Relaxed structures from a DFT study of (2,4-dimethylpentadienyl)(ethylcyclopentadienyl)ruthenium adsorbed on amorphous SiO2 with 4.1 F per nm²

They can include metastable forms and reference structures, such as a clean host or a free molecule. Learned potentials proposed many of the starting structures, and made any amorphous part.

A slab (C14F6H26O54RuSi29), relaxed in r2SCAN+rVV10 with the first 34 atoms held:
130
Lattice="12.0481 0 0 -0.1842 12.0409 0 0 0 34" pbc="T T F"
H 6.495 8.504 5
H 1.397 2.37 5.221
H 5.891 4.253 5.189
H 11.44 11.547 5.236
O 0.269 11.591 5.618
O 0.771 2.226 5.933
O 8.161 3.645 6.092
H 10.633 4.226 6.212
Si 6.606 3.958 6.436
Si 6.571 8.685 6.449
Si 0.771 0.764 6.654
O 7.192 10.182 6.744
H 2.94 4.14 6.884
Si 9.444 3.98 7.027
O 5.941 2.668 7.147
O 7.549 7.546 7.092
O 5.076 8.57 7.086
O 2.237 0.405 7.21
O 6.488 5.182 7.481
O 9.145 0.083 7.704
O 11.695 0.874 7.784
O 9.067 5.368 7.81
O 3.884 10.753 7.875
O 9.703 2.679 7.951
Si 7.654 6.183 7.968
Si 7.948 10.878 8
Si 3.326 0.06 8.346
Si 10.2 1.178 8.301
Si 4.285 9.267 8.312
O 8.806 9.659 8.647
O 2.967 8.441 8.835
O 6.863 11.426 9.101
O 5.329 9.28 9.562
O 2.308 11.819 9.685
Si 3.005 4.292 8.33
O 2.973 5.884 8.495
O 4.47 1.166 8.661
Si 5.358 2.519 8.662
O 4.381 3.753 8.985
O 1.801 3.548 9.122
O 7.298 6.46 9.516
Si 2.835 7.031 9.593
O 6.534 2.63 9.79
O 10.354 1.098 9.901
Si 9.184 9.474 10.22
O 1.399 6.827 10.324
O 10.671 9.996 10.49
Si 1.308 3.309 10.65
O 11.736 3.292 10.551
O 4.123 7.044 10.592
O 8.998 7.959 10.737
Si 7.105 11.495 10.71
O 9.053 3.183 10.757
Si 10.466 2.369 10.909
Si 4.964 8.406 10.927
O 7.962 0.871 11.044
Si 7.618 2.446 10.978
Si 7.651 7.086 10.953
Si 2.002 0.282 11.135
O 8.157 10.354 11.098
O 1.943 1.913 11.21
O 0.327 11.782 11.347
O 6.401 7.961 11.525
O 1.743 4.58 11.583
O 5.862 11.36 11.745
Si 1.21 6.106 11.776
Si 11.428 10.571 11.794
O 3.998 9.274 11.884
O 7.959 5.921 12.023
O 0.239 9.311 12.329
O 2.754 11.628 12.261
O 10.745 1.816 12.391
O 11.754 6.051 12.411
O 7.126 2.803 12.486
O 1.956 7.175 12.761
O 10.385 11.222 12.869
Si 3.358 10.296 12.972
H 3.509 2.485 13.239
Si 10.297 0.68 13.437
Si 1.152 8.467 13.372
Si 5.906 11.382 13.391
F 9.25 4.268 13.53
Si 8.562 5.686 13.485
O 8.771 1.005 13.822
Si 7.424 1.897 13.814
Si 11.29 6.503 13.915
O 9.696 6.768 13.87
O 2.262 9.517 13.886
F 7.113 10.494 13.87
O 6.225 0.835 13.953
C 3.373 3.236 14.001
O 4.544 10.759 13.954
H 1.147 3.267 14.338
H 5.453 3.969 14.393
O 0.082 7.803 14.409
F 7.418 5.729 14.55
H 5.072 7.152 14.507
C 2.125 3.663 14.573
C 4.396 4.029 14.595
F 11.178 0.84 14.729
F 11.54 5.333 14.935
F 7.446 2.861 15.047
H 3.611 7.718 15.322
C 2.406 4.71 15.507
C 3.814 4.941 15.521
C 4.612 7.314 15.485
H 1.613 0.634 15.598
H 5.197 8.068 16.016
Ru 3.355 2.803 16.134
H 1.678 5.24 16.104
C 2.416 0.867 16.295
C 4.546 6.003 16.274
H 3.125 0.059 16.416
H 5.559 5.657 16.491
H 6.011 1.926 16.695
H 0.042 2.068 16.661
H 4.823 0.568 16.831
C 4.995 1.631 16.933
H 4.056 6.179 17.236
C 2.02 1.689 17.397
C 0.574 2.045 17.611
C 4.394 2.387 17.985
H 0.459 3.013 18.1
H 0.089 1.288 18.236
C 2.991 2.322 18.232
H 6.024 3.769 18.152
C 5.203 3.389 18.762
H 2.602 3.012 18.976
H 4.601 4.234 19.101
H 5.647 2.914 19.642

A slab (C14F6H26O54RuSi29), relaxed in r2SCAN+rVV10 with the first 34 atoms held:
130
Lattice="12.0481 0 0 -0.1842 12.0409 0 0 0 34" pbc="T T F"
H 6.495 8.504 5
H 1.397 2.37 5.221
H 5.891 4.253 5.189
H 11.44 11.547 5.236
O 0.269 11.591 5.618
O 0.771 2.226 5.933
O 8.161 3.645 6.092
H 10.633 4.226 6.212
Si 6.606 3.958 6.436
Si 6.571 8.685 6.449
Si 0.771 0.764 6.654
O 7.192 10.182 6.744
H 2.94 4.14 6.884
Si 9.444 3.98 7.027
O 5.941 2.668 7.147
O 7.549 7.546 7.092
O 5.076 8.57 7.086
O 2.237 0.405 7.21
O 6.488 5.182 7.481
O 9.145 0.083 7.704
O 11.695 0.874 7.784
O 9.067 5.368 7.81
O 3.884 10.753 7.875
O 9.703 2.679 7.951
Si 7.654 6.183 7.968
Si 7.948 10.878 8
Si 3.326 0.06 8.346
Si 10.2 1.178 8.301
Si 4.285 9.267 8.312
O 8.806 9.659 8.647
O 2.967 8.441 8.835
O 6.863 11.426 9.101
O 5.329 9.28 9.562
O 2.308 11.819 9.685
Si 3.008 4.3 8.331
O 2.998 5.894 8.478
O 4.471 1.165 8.661
Si 5.357 2.518 8.661
O 4.38 3.751 8.986
O 1.801 3.591 9.148
O 7.299 6.465 9.514
Si 2.844 7.028 9.587
O 6.537 2.631 9.782
O 10.344 1.096 9.903
Si 9.187 9.478 10.22
O 1.407 6.804 10.311
O 10.673 10.006 10.491
O 11.74 3.279 10.556
O 4.128 7.04 10.591
Si 1.31 3.315 10.671
O 8.999 7.964 10.74
Si 7.104 11.493 10.708
O 9.053 3.182 10.757
Si 10.464 2.366 10.912
Si 4.963 8.407 10.926
Si 7.613 2.452 10.976
Si 7.651 7.089 10.953
Si 2.003 0.289 11.134
O 7.943 0.875 11.061
O 8.165 10.362 11.098
O 1.966 1.919 11.201
O 0.314 11.821 11.341
O 6.401 7.965 11.525
O 1.714 4.576 11.636
O 5.852 11.33 11.725
Si 1.183 6.111 11.769
Si 11.426 10.6 11.789
O 3.982 9.266 11.875
O 7.956 5.917 12.016
O 0.268 9.358 12.314
O 2.738 11.616 12.264
O 10.732 1.822 12.4
O 11.709 6.096 12.368
O 7.113 2.829 12.476
O 1.924 7.173 12.763
O 10.375 11.238 12.867
Si 3.353 10.286 12.973
Si 10.272 0.692 13.445
H 3.854 1.944 13.395
Si 1.14 8.482 13.365
Si 5.905 11.367 13.369
Si 8.52 5.687 13.495
F 9.196 4.264 13.575
O 8.753 1.042 13.838
Si 7.391 1.912 13.8
O 6.207 0.832 13.892
Si 11.259 6.531 13.882
O 9.662 6.76 13.884
O 2.274 9.495 13.897
F 7.129 10.509 13.857
O 4.555 10.732 13.941
H 1.23 1.851 14.056
C 3.372 2.505 14.179
O 0.027 7.847 14.373
C 1.98 2.484 14.507
F 7.352 5.756 14.532
F 11.143 0.838 14.748
F 11.585 5.365 14.883
C 3.99 3.464 15.048
F 7.333 2.853 15.051
H 5.036 3.735 15.064
H 3.607 6.66 15.376
C 1.749 3.416 15.556
H 1.402 11.536 15.739
C 2.991 4.033 15.895
H 1.921 6.592 15.901
H 0.799 3.61 16.029
Ru 3.161 1.813 16.23
C 2.956 6.512 16.24
H 3.035 11.09 16.378
C 2.241 11.824 16.368
H 5.92 1.199 16.526
H 4.71 11.755 16.694
C 4.964 0.785 16.833
C 3.203 5.14 16.875
H 12.03 0.674 17.018
H 3.142 7.318 16.952
H 4.226 5.092 17.256
C 2.055 0.508 17.544
H 2.537 5.006 17.732
C 0.605 0.68 17.911
C 4.385 1.43 17.967
H 5.849 2.993 18.046
C 3.025 1.203 18.326
H 0.427 1.609 18.456
H 0.096 11.889 18.544
C 5.15 2.488 18.715
H 2.634 1.815 19.135
H 4.492 3.234 19.163
H 5.741 2.031 19.515

A slab (C14F6H26O54RuSi29), relaxed in r2SCAN+rVV10 with the first 34 atoms held:
130
Lattice="12.0481 0 0 -0.1842 12.0409 0 0 0 34" pbc="T T F"
H 6.495 8.504 5
H 1.397 2.37 5.221
H 5.891 4.253 5.189
H 11.44 11.547 5.236
O 0.269 11.591 5.618
O 0.771 2.226 5.933
O 8.161 3.645 6.092
H 10.633 4.226 6.212
Si 6.606 3.958 6.436
Si 6.571 8.685 6.449
Si 0.771 0.764 6.654
O 7.192 10.182 6.744
H 2.94 4.14 6.884
Si 9.444 3.98 7.027
O 5.941 2.668 7.147
O 7.549 7.546 7.092
O 5.076 8.57 7.086
O 2.237 0.405 7.21
O 6.488 5.182 7.481
O 9.145 0.083 7.704
O 11.695 0.874 7.784
O 9.067 5.368 7.81
O 3.884 10.753 7.875
O 9.703 2.679 7.951
Si 7.654 6.183 7.968
Si 7.948 10.878 8
Si 3.326 0.06 8.346
Si 10.2 1.178 8.301
Si 4.285 9.267 8.312
O 8.806 9.659 8.647
O 2.967 8.441 8.835
O 6.863 11.426 9.101
O 5.329 9.28 9.562
O 2.308 11.819 9.685
Si 3.006 4.303 8.33
O 3.003 5.897 8.476
O 4.471 1.164 8.66
Si 5.355 2.518 8.659
O 4.375 3.748 8.986
O 1.792 3.606 9.145
O 7.305 6.465 9.516
Si 2.845 7.028 9.588
O 6.537 2.632 9.778
O 10.346 1.1 9.904
Si 9.189 9.484 10.221
O 1.408 6.803 10.312
O 10.671 10.021 10.493
O 11.738 3.285 10.561
O 4.129 7.041 10.592
Si 1.309 3.321 10.669
O 9.005 7.969 10.74
Si 7.104 11.496 10.708
O 9.05 3.185 10.758
Si 10.462 2.37 10.914
Si 4.966 8.407 10.926
Si 7.61 2.455 10.973
Si 7.657 7.092 10.954
Si 2.007 0.293 11.132
O 7.942 0.878 11.061
O 8.163 10.364 11.098
O 1.97 1.922 11.179
O 0.321 11.823 11.36
O 6.405 7.965 11.523
O 1.719 4.578 11.638
O 5.853 11.334 11.727
Si 1.188 6.113 11.773
Si 11.418 10.609 11.799
O 3.986 9.267 11.875
O 7.969 5.926 12.021
O 0.242 9.357 12.33
O 2.751 11.623 12.258
O 10.725 1.83 12.405
O 11.719 6.094 12.383
O 7.099 2.835 12.468
O 1.929 7.183 12.76
O 10.363 11.253 12.87
Si 3.358 10.291 12.97
H 3.94 1.913 13.447
Si 1.138 8.489 13.366
Si 5.906 11.372 13.37
Si 10.256 0.706 13.453
Si 8.525 5.7 13.504
F 9.184 4.269 13.592
O 8.739 1.069 13.844
Si 7.371 1.929 13.799
O 6.196 0.839 13.893
H 1.326 1.378 13.862
Si 11.273 6.529 13.898
O 9.676 6.763 13.896
O 2.27 9.508 13.889
F 7.136 10.523 13.86
O 4.558 10.732 13.942
C 3.288 2.415 14.143
C 1.899 2.16 14.335
O 0.049 7.84 14.391
F 7.355 5.788 14.536
F 11.114 0.842 14.764
F 11.593 5.363 14.902
F 7.284 2.878 15.042
C 3.64 3.496 15.02
H 4.619 3.946 15.112
C 1.396 3.07 15.304
H 0.38 3.101 15.661
C 2.469 3.911 15.731
H 1.413 11.356 15.864
H 2.136 5.971 16.087
Ru 2.988 1.773 16.202
H 5.784 1.402 16.505
H 3.079 11.079 16.513
C 2.229 11.746 16.47
C 2.39 5.074 16.669
H 4.7 11.894 16.78
C 4.869 0.932 16.852
H 11.959 0.427 17.083
H 3.385 5.258 17.083
H 0.367 4.771 17.396
C 1.992 0.469 17.602
C 1.374 4.91 17.792
C 4.244 1.599 17.948
H 5.581 3.274 17.924
C 0.534 0.554 17.968
C 2.907 1.285 18.332
H 0.283 1.507 18.436
H 1.619 4.038 18.402
H 1.36 5.79 18.436
C 4.921 2.76 18.625
H 0.092 11.793 18.668
H 4.204 3.481 19.023
H 2.475 1.904 19.114
H 5.542 2.405 19.453

A slab (C14F6H26O54RuSi29), relaxed in r2SCAN+rVV10 with the first 34 atoms held:
130
Lattice="12.0481 0 0 -0.1842 12.0409 0 0 0 34" pbc="T T F"
H 6.495 8.504 5
H 1.397 2.37 5.221
H 5.891 4.253 5.189
H 11.44 11.547 5.236
O 0.269 11.591 5.618
O 0.771 2.226 5.933
O 8.161 3.645 6.092
H 10.633 4.226 6.212
Si 6.606 3.958 6.436
Si 6.571 8.685 6.449
Si 0.771 0.764 6.654
O 7.192 10.182 6.744
H 2.94 4.14 6.884
Si 9.444 3.98 7.027
O 5.941 2.668 7.147
O 7.549 7.546 7.092
O 5.076 8.57 7.086
O 2.237 0.405 7.21
O 6.488 5.182 7.481
O 9.145 0.083 7.704
O 11.695 0.874 7.784
O 9.067 5.368 7.81
O 3.884 10.753 7.875
O 9.703 2.679 7.951
Si 7.654 6.183 7.968
Si 7.948 10.878 8
Si 3.326 0.06 8.346
Si 10.2 1.178 8.301
Si 4.285 9.267 8.312
O 8.806 9.659 8.647
O 2.967 8.441 8.835
O 6.863 11.426 9.101
O 5.329 9.28 9.562
O 2.308 11.819 9.685
Si 3.015 4.297 8.327
O 3.026 5.892 8.459
O 4.474 1.161 8.66
Si 5.361 2.514 8.661
O 4.379 3.742 8.991
O 1.798 3.595 9.138
O 7.309 6.454 9.521
Si 2.849 7.021 9.569
O 6.542 2.628 9.779
O 10.351 1.102 9.903
Si 9.184 9.477 10.222
O 1.397 6.782 10.257
O 10.668 10.012 10.491
O 11.743 3.281 10.566
O 4.122 7.037 10.587
Si 1.314 3.314 10.661
O 9.002 7.962 10.74
Si 7.105 11.497 10.709
O 9.054 3.184 10.767
Si 10.466 2.365 10.922
Si 4.966 8.399 10.922
O 7.959 0.873 11.047
Si 7.616 2.448 10.975
Si 7.657 7.083 10.959
Si 2.003 0.289 11.135
O 8.152 10.352 11.098
O 1.974 1.923 11.2
O 0.316 11.818 11.345
O 6.402 7.958 11.52
O 1.733 4.582 11.617
Si 1.187 6.119 11.728
O 5.855 11.364 11.735
Si 11.415 10.606 11.794
O 4.003 9.264 11.882
O 7.96 5.931 12.044
O 0.235 9.359 12.34
O 2.747 11.608 12.25
O 10.728 1.825 12.412
O 11.73 6.079 12.352
O 7.092 2.811 12.471
O 1.931 7.209 12.686
O 10.356 11.245 12.857
Si 3.357 10.283 12.967
H 3.686 5.3 13.294
Si 1.144 8.482 13.355
Si 5.898 11.384 13.378
Si 10.26 0.692 13.453
Si 8.561 5.696 13.509
H 3.644 2.082 13.64
F 9.207 4.258 13.561
H 5.311 4.755 13.725
O 8.728 1.032 13.817
Si 7.377 1.913 13.805
H 4.905 6.479 13.771
O 6.181 0.842 13.942
H 1.288 3.378 13.871
Si 11.308 6.491 13.883
O 9.718 6.753 13.883
O 2.275 9.498 13.888
F 7.12 10.522 13.862
O 4.545 10.749 13.946
C 4.524 5.471 13.97
O 0.085 7.796 14.383
C 2.99 2.068 14.5
C 1.75 2.757 14.623
F 7.446 5.79 14.597
F 11.094 0.81 14.775
F 11.623 5.288 14.842
H 2.085 5.931 14.935
F 7.348 2.864 15.048
C 4.071 5.344 15.4
C 3.23 1.381 15.724
C 2.732 5.683 15.77
C 1.22 2.502 15.929
H 4.095 0.776 15.953
H 5.914 4.414 15.963
Ru 3.08 3.592 16.143
H 0.268 2.838 16.309
C 4.946 4.719 16.338
C 2.145 1.643 16.611
H 2.515 6.256 16.661
H 1.566 11.028 17.241
H 0.032 11.886 17.374
H 6.21 2.766 17.557
C 4.565 4.174 17.601
C 1.004 11.74 17.848
C 1.939 1.029 17.957
C 3.258 4.38 18.144
H 2.833 5.369 18.24
C 5.529 3.231 18.271
H 2.906 0.87 18.442
H 1.377 1.722 18.588
H 4.987 2.448 18.802
H 0.843 11.296 18.832
H 3.005 3.725 18.975
H 6.127 3.77 19.012
